Relaxed crystal structures

LaNiRhAs2 (P4/nmm), relaxed in r2SCAN:
{"group": "P4/nmm", "origin": 2, "cell": {"a": 4.315, "c": 9.671}, "sites": [["La", "2c", 0.25, 0.25, 0.2438], ["Ni", "2a", 0.75, 0.25, 0], ["Rh", "2c", 0.25, 0.25, 0.6203], ["As", "2b", 0.75, 0.25, 0.5], ["As", "2c", 0.25, 0.25, 0.8789]]}

LaNiAl4Ge2 (R-3m), relaxed in r2SCAN:
{"group": "R-3m", "cell": {"a": 4.124, "c": 31.762}, "sites": [["La", "3a", 0, 0, 0], ["Ni", "3b", 0, 0, 0.5], ["Al", "6c", 0, 0, 0.1879], ["Al", "6c", 0, 0, 0.425], ["Ge", "6c", 0, 0, 0.2724]]}

LaNi2Al4Si (Immm), relaxed in PBEsol:
{"group": "Immm", "cell": {"a": 6.939, "b": 9.446, "c": 3.987}, "sites": [["La", "2a", 0, 0, 0], ["Ni", "4h", 0, 0.2705, 0.5], ["Si", "2b", 0, 0.5, 0.5], ["Al", "8n", 0.1918, 0.3451, 0]]}

LaCoNiAl5 (Imm2), relaxed in r2SCAN:
{"group": "Imm2", "cell": {"a": 4.005, "b": 7.012, "c": 9.67}, "sites": [["La", "2a", 0, 0, 0], ["Ni", "2b", 0, 0.5, 0.7653], ["Co", "2b", 0, 0.5, 0.2335], ["Al", "2b", 0, 0.5, 0.0005], ["Al", "4d", 0, 0.1905, 0.3373], ["Al", "4d", 0, 0.187, 0.6647]]}

LaNi2ZnAl4 (Immm), relaxed in PBEsol:
{"group": "Immm", "cell": {"a": 7.029, "b": 9.563, "c": 3.941}, "sites": [["La", "2a", 0, 0, 0], ["Ni", "4h", 0, 0.2574, 0.5], ["Zn", "2b", 0, 0.5, 0.5], ["Al", "8n", 0.188, 0.3417, 0]]}

LaNiRh2B2 (Cmmm), relaxed in r2SCAN:
{"group": "Cmmm", "cell": {"a": 5.472, "b": 8.947, "c": 3.178}, "sites": [["La", "2a", 0, 0, 0], ["Ni", "2c", 0.5, 0, 0.5], ["Rh", "4f", 0.25, 0.25, 0.5], ["B", "4i", 0, 0.3453, 0]]}

LaNiRh2B2 (Cmmm), relaxed in r2SCAN:
{"group": "Cmmm", "cell": {"a": 5.477, "b": 8.926, "c": 6.347}, "sites": [["La", "2a", 0, 0, 0], ["La", "2d", 0, 0, 0.5], ["Ni", "4l", 0, 0.5, 0.2299], ["Rh", "8m", 0.25, 0.25, 0.2571], ["B", "4i", 0, 0.3354, 0], ["B", "4j", 0, 0.3595, 0.5]]}

LaNi2B2C (I4/mmm), relaxed in PBEsol:
{"group": "I4/mmm", "cell": {"a": 3.745, "c": 9.731}, "sites": [["La", "2a", 0, 0, 0], ["Ni", "4d", 0, 0.5, 0.25], ["B", "4e", 0, 0, 0.3467], ["C", "2b", 0, 0, 0.5]]}

LaNiPdAl5 (Imm2), relaxed in PBEsol:
{"group": "Imm2", "cell": {"a": 4.044, "b": 7.13, "c": 9.743}, "sites": [["La", "2a", 0, 0, 0], ["Ni", "2b", 0, 0.5, 0.7538], ["Pd", "2b", 0, 0.5, 0.2315], ["Al", "2b", 0, 0.5, 0.9868], ["Al", "4d", 0, 0.1839, 0.3368], ["Al", "4d", 0, 0.1961, 0.6481]]}

LaNiIrAl5 (Imm2), relaxed in r2SCAN:
{"group": "Imm2", "cell": {"a": 4.057, "b": 7.15, "c": 9.822}, "sites": [["La", "2a", 0, 0, 0], ["Ni", "2b", 0, 0.5, 0.7569], ["Ir", "2b", 0, 0.5, 0.2293], ["Al", "2b", 0, 0.5, 0.9873], ["Al", "4d", 0, 0.1849, 0.3348], ["Al", "4d", 0, 0.1929, 0.6574]]}

LaCo2NiB2 (Cmmm), relaxed in PBEsol:
{"group": "Cmmm", "cell": {"a": 5.091, "b": 8.723, "c": 3.021}, "sites": [["La", "2a", 0, 0, 0], ["Ni", "2c", 0.5, 0, 0.5], ["Co", "4f", 0.25, 0.25, 0.5], ["B", "4i", 0, 0.3298, 0]]}

LaCo2NiB2 (Cmmm), relaxed in r2SCAN:
{"group": "Cmmm", "cell": {"a": 5.201, "b": 8.928, "c": 2.981}, "sites": [["La", "2a", 0, 0, 0], ["Ni", "2c", 0.5, 0, 0.5], ["Co", "4f", 0.25, 0.25, 0.5], ["B", "4i", 0, 0.3315, 0]]}

LaNi2RuB2 (Cmmm), relaxed in r2SCAN:
{"group": "Cmmm", "cell": {"a": 5.1, "b": 9.348, "c": 3.084}, "sites": [["La", "2a", 0, 0, 0], ["Ru", "2c", 0.5, 0, 0.5], ["Ni", "4f", 0.25, 0.25, 0.5], ["B", "4i", 0, 0.3257, 0]]}

La2Ni3Ru3B4 (P6/mmm), relaxed in r2SCAN:
{"group": "P6/mmm", "cell": {"a": 5.476, "c": 5.86}, "sites": [["La", "2e", 0, 0, 0.2482], ["Ni", "3f", 0.5, 0, 0], ["Ru", "3g", 0.5, 0, 0.5], ["B", "4h", "1/3", "2/3", 0.2362]]}

LaNi2RuB2 (Cccm), relaxed in r2SCAN:
{"group": "Cccm", "cell": {"a": 5.086, "b": 9.345, "c": 6.171}, "sites": [["La", "4c", 0, 0, 0], ["Ni", "8k", 0.25, 0.25, 0.2305], ["Ru", "4b", 0, 0.5, 0.25], ["B", "8l", 0.0193, 0.6757, 0]]}
